Relaxed point defects in Au2Se4O11 (C2/c)

Each is one defect in a periodic cell, named by the atoms that it adds and removes. Nearby atoms may have rearranged, and its site needn't be the most stable one. Unless it was free, the lattice is the bulk crystal's, which may come from another functional.

F in place of one O atom (Au12FO65Se24, charge +1), loosely relaxed in r2SCAN:
102
Lattice="-10.2545 6.2828 -0.0502 -10.2545 -6.2828 -0.0502 -5.7731 0 12.0986" pbc="T T T"
O -12.255 -2.065 -0.049
Au -5.173 -1.033 -0.019
O -2.035 0.011 -0.005
Au -15.409 1.034 -0.022
O -12.275 2.141 -0.019
Au -10.282 2.109 -0.039
Au -5.154 3.157 -0.018
O -14.066 3.826 0.222
O -14.041 -0.386 0.251
O -3.777 1.748 0.284
Se -7.364 -3.085 1.043
Se -17.64 -1.015 0.966
Se -7.362 1.113 1.034
O -10.221 -4.783 1.232
O -10.184 -0.593 1.271
O -10.193 3.598 1.303
O -6.221 -1.868 1.49
O -16.493 0.182 1.452
O -6.208 2.319 1.487
Se -10.137 -5.217 2.929
O -14.279 -2.321 2.948
O -19.347 -0.191 2.932
O -14.286 1.897 2.914
O -11.707 -6.194 2.971
Se -13.266 -5.235 3
O -9.062 -2.298 3.007
O -11.673 -2.032 2.978
Se -13.236 -1.059 2.989
Se -10.117 -1.046 2.96
O -4.059 -0.206 2.994
O -9.045 1.89 3.031
O -11.667 2.132 2.98
Se -13.213 3.132 2.96
Se -10.116 3.127 2.989
O -17.158 2.329 4.433
O -17.167 -1.885 4.451
O -6.872 0.19 4.511
O -13.2 -4.798 4.71
O -13.174 -0.596 4.676
O -13.148 3.597 4.651
Se -16.011 -3.09 4.902
Se -16.01 1.113 4.879
Se -5.731 -1.021 4.966
O -19.596 1.761 5.637
O -9.323 -0.387 5.724
O -9.317 3.822 5.74
O -21.34 0.04 5.914
Au -18.211 3.158 5.945
O -15.095 -2.122 6.004
Au -13.108 -2.082 6.022
O -11.118 -2.071 6.022
Au -18.204 -1.038 5.958
Au -23.325 -0.007 5.962
Au -7.952 1.032 5.996
O -15.072 2.079 5.966
Au -13.085 2.097 5.984
O -11.093 2.119 5.994
O -4.796 -0.088 6.089
O -16.843 -3.835 6.235
O -16.847 0.39 6.222
O -6.577 -1.736 6.315
Se -20.403 1.031 6.975
Se -10.16 -1.093 7.072
Se -10.141 3.077 7.072
O -13.043 0.62 7.348
O -13.052 -3.555 7.393
O -12.83 4.744 7.358
O -9.006 -2.305 7.521
O -19.254 -0.161 7.452
O -8.997 1.86 7.513
O -17.223 -1.83 8.935
Se -16.161 -3.073 8.99
O -14.607 -2.076 9.015
O -6.955 0.122 8.99
Se -16.162 1.098 9.013
Se -13.03 1.096 9.024
O -14.595 2.092 9.001
O -17.213 2.357 8.954
Se -13.14 4.959 9.006
Se -16.311 5.062 9.039
O -14.524 5.969 8.953
Se -13.045 -3.04 9.066
O -11.994 -1.79 9.123
O -11.996 2.371 9.08
F -22.283 0.029 9.233
O -20.13 -2.282 10.521
O -9.899 -0.178 10.572
O -20.139 1.859 10.557
O -16.117 -3.563 10.668
O -16.119 0.635 10.692
O -16.159 4.724 10.727
Se -18.974 -1.082 10.995
Se -8.741 1.013 11.036
Se -19.002 3.087 10.996
O -22.561 -1.724 11.714
O -12.287 -3.835 11.821
O -12.305 0.386 11.788
Au -16.039 -2.087 12.032
O -14.052 -2.139 12.017
O -24.341 -0.055 11.963
O -14.067 2.084 12.045
Au -5.821 -0.016 12.084

F in place of one O atom (Au12FO65Se24, charge -1), relaxed in r2SCAN:
102
Lattice="-10.2545 6.2828 -0.0502 -10.2545 -6.2828 -0.0502 -5.7731 0 12.0986" pbc="T T T"
O -12.264 -2.058 -0.059
Au -10.279 -2.104 -0.045
O -8.289 -2.143 -0.035
Au -5.14 -1.062 0.017
O -12.261 2.114 -0.041
Au -10.278 6.272 -0.027
O -14.044 -0.39 0.148
O -2.01 0.06 0.065
O -14.013 3.816 0.246
O -3.821 1.677 0.26
Se -17.588 -1.015 0.945
Se -7.355 -3.112 1.046
Se -7.362 1.077 1.038
O -10.14 -4.789 1.316
O -10.193 -0.59 1.278
O -10.175 3.587 1.269
O -16.439 0.2 1.404
O -6.209 -1.908 1.516
O -6.225 2.298 1.482
Se -13.166 -5.248 2.901
O -14.303 -2.295 2.873
O -3.991 -0.202 2.924
O -21.854 0.002 2.922
O -14.292 1.972 2.943
Se -10.073 -5.284 2.998
O -9.058 -2.278 3.029
O -11.68 -2.035 2.958
Se -13.241 -1.054 2.954
Se -10.129 -1.042 2.969
O -19.235 -0.226 2.974
O -9.075 1.887 3.024
O -11.68 2.211 3.002
Se -13.227 3.215 3.011
Se -10.104 3.16 2.963
O -17.145 -1.929 4.391
O -17.177 2.303 4.44
O -13.106 -4.721 4.537
O -7.014 0.238 4.477
O -13.185 -0.609 4.645
O -13.164 3.657 4.703
Se -16.016 -3.139 4.883
Se -5.808 -0.929 4.933
Se -15.996 1.12 4.869
O -19.553 1.686 5.719
O -9.323 3.824 5.737
O -9.388 -0.34 5.755
Au -18.171 -1.066 5.915
Au -13.112 -6.199 6.001
O -15.088 -2.164 5.966
Au -13.102 -2.107 5.985
O -11.114 -2.066 6.005
O -21.325 -0.002 6.017
O -4.893 0.087 5.954
Au -8.014 1.071 6.024
O -15.093 2.102 5.969
Au -13.109 2.141 6.018
O -11.124 2.176 6.033
Au -18.216 3.135 5.966
O -16.89 -3.805 6.235
O -16.785 0.333 6.2
O -6.623 -1.682 6.271
Se -10.179 -1.106 7.098
Se -20.358 0.922 7.084
Se -10.172 3.15 7.101
O -13.031 -3.597 7.333
O -13.067 0.604 7.31
O -9.023 -2.312 7.521
O -19.143 -0.257 7.464
O -9.039 1.926 7.553
O -13.168 5.091 7.557
Se -16.184 -3.217 9.045
Se -13.025 -3.131 9.019
O -14.624 -2.224 9.011
O -17.227 -1.96 8.969
Se -23.388 -0.411 9.043
F -21.335 -0.325 8.976
Se -16.184 1.001 9.026
Se -13.048 1.026 9.014
O -14.637 1.982 9.009
O -17.255 2.238 8.961
O -12.015 -1.846 9.088
O -7.351 -0.001 9.109
O -4.761 0.129 9.095
O -11.995 2.266 9.112
Se -16.323 5.23 9.068
O -20.093 -2.407 10.51
O -20.119 1.926 10.507
O -9.859 -0.268 10.594
O -16.119 -3.626 10.744
O -16.135 0.56 10.724
O -16.192 4.758 10.764
Se -18.994 -1.147 10.913
Se -8.718 0.965 11.021
Se -18.955 3.108 10.987
O -22.53 -1.736 11.706
O -12.279 -3.815 11.795
O -12.295 0.334 11.808
O -24.313 -0.039 11.981
Au -21.167 1.042 11.994
O -14.061 2.025 12.029
Au -16.046 2.073 12.044
Au -10.933 3.105 12.06

F in place of one O atom (Au12FO65Se24, atomic moments summing to 0.9 μB), loosely relaxed in r2SCAN:
102
Lattice="-10.2545 6.2828 -0.0502 -10.2545 -6.2828 -0.0502 -5.7731 0 12.0986" pbc="T T T"
O -12.254 -2.076 -0.055
Au -10.26 -2.102 -0.041
O -8.275 -2.137 -0.04
Au -5.148 -1.05 -0.023
O -2.033 0.042 -0.011
Au -15.399 1.037 -0.039
O -14.017 -0.37 0.227
O -3.787 1.753 0.247
O -14.03 3.815 0.194
Se -17.626 -0.997 0.99
Se -7.345 1.1 1.046
Se -7.345 -3.094 1.059
O -10.184 -4.78 1.27
O -10.186 -0.585 1.274
O -10.195 3.607 1.258
O -6.185 -1.89 1.491
O -16.468 0.201 1.454
O -6.196 2.313 1.482
Se -13.246 -5.178 2.926
O -14.307 -2.247 2.892
O -19.309 -0.215 2.938
O -4.045 -0.155 2.939
O -14.297 1.932 2.897
O -11.675 -6.204 2.963
Se -10.125 -5.255 2.968
O -9.064 -2.288 3.017
O -11.679 -2.014 2.968
Se -13.233 -1.018 2.982
Se -10.121 -1.04 2.968
O -9.07 1.912 3.003
O -11.684 2.187 2.964
Se -13.241 3.18 2.982
Se -10.125 3.163 2.956
O -17.165 -1.907 4.43
O -17.167 2.29 4.432
O -6.993 0.223 4.469
O -13.194 -4.681 4.571
O -13.168 -0.59 4.676
O -13.174 3.606 4.677
Se -16.016 -3.115 4.89
Se -16.015 1.096 4.878
Se -5.805 -0.951 4.962
O -9.376 -0.359 5.733
O -19.561 1.696 5.679
O -9.317 3.804 5.738
Au -23.348 0.01 5.921
O -21.277 -0.032 5.942
O -15.09 -2.138 5.976
Au -13.102 -2.112 5.986
O -11.114 -2.089 6.015
Au -18.186 -1.074 5.962
Au -7.998 1.054 6.001
O -15.087 2.071 5.97
Au -13.104 2.091 5.989
O -11.114 2.128 6.011
Au -18.225 3.144 5.962
O -4.903 -0.02 6.052
O -16.864 -3.83 6.229
O -16.824 0.347 6.228
O -6.639 -1.692 6.296
Se -20.369 0.926 6.994
Se -10.185 -1.098 7.084
Se -10.162 3.095 7.08
O -13.04 -3.594 7.342
O -13.052 0.589 7.328
O -9.024 -2.281 7.547
O -19.179 -0.238 7.503
O -9.024 1.883 7.54
O -12.888 4.67 7.479
Se -16.148 -3.158 9.033
Se -13.017 -3.129 9.024
O -14.589 -2.177 9.028
O -17.202 -1.909 8.974
O -6.951 0.252 9.017
Se -16.157 1.029 9.027
Se -13.025 1.025 9.017
O -14.592 2.015 9.013
O -17.211 2.282 8.978
Se -16.314 5.172 9.018
O -14.562 6.031 8.967
O -11.983 -1.866 9.118
O -11.977 2.282 9.107
Se -13.178 4.966 9.07
F -22.356 0.079 9.232
O -20.131 -2.269 10.508
O -20.142 1.855 10.528
O -9.89 -0.201 10.558
O -16.098 -3.608 10.725
O -16.096 0.578 10.716
O -16.202 4.768 10.691
Se -18.956 -1.091 10.976
Se -8.743 1.013 11.01
Se -18.985 3.07 10.954
O -22.555 -1.715 11.746
O -12.294 -3.847 11.819
O -12.293 0.361 11.803
Au -21.181 -3.12 12.021
O -24.333 -0.05 11.983
O -18.033 2.112 12.028
Au -16.04 2.088 12.044
Au -5.818 0.006 12.091
O -14.054 2.064 12.053
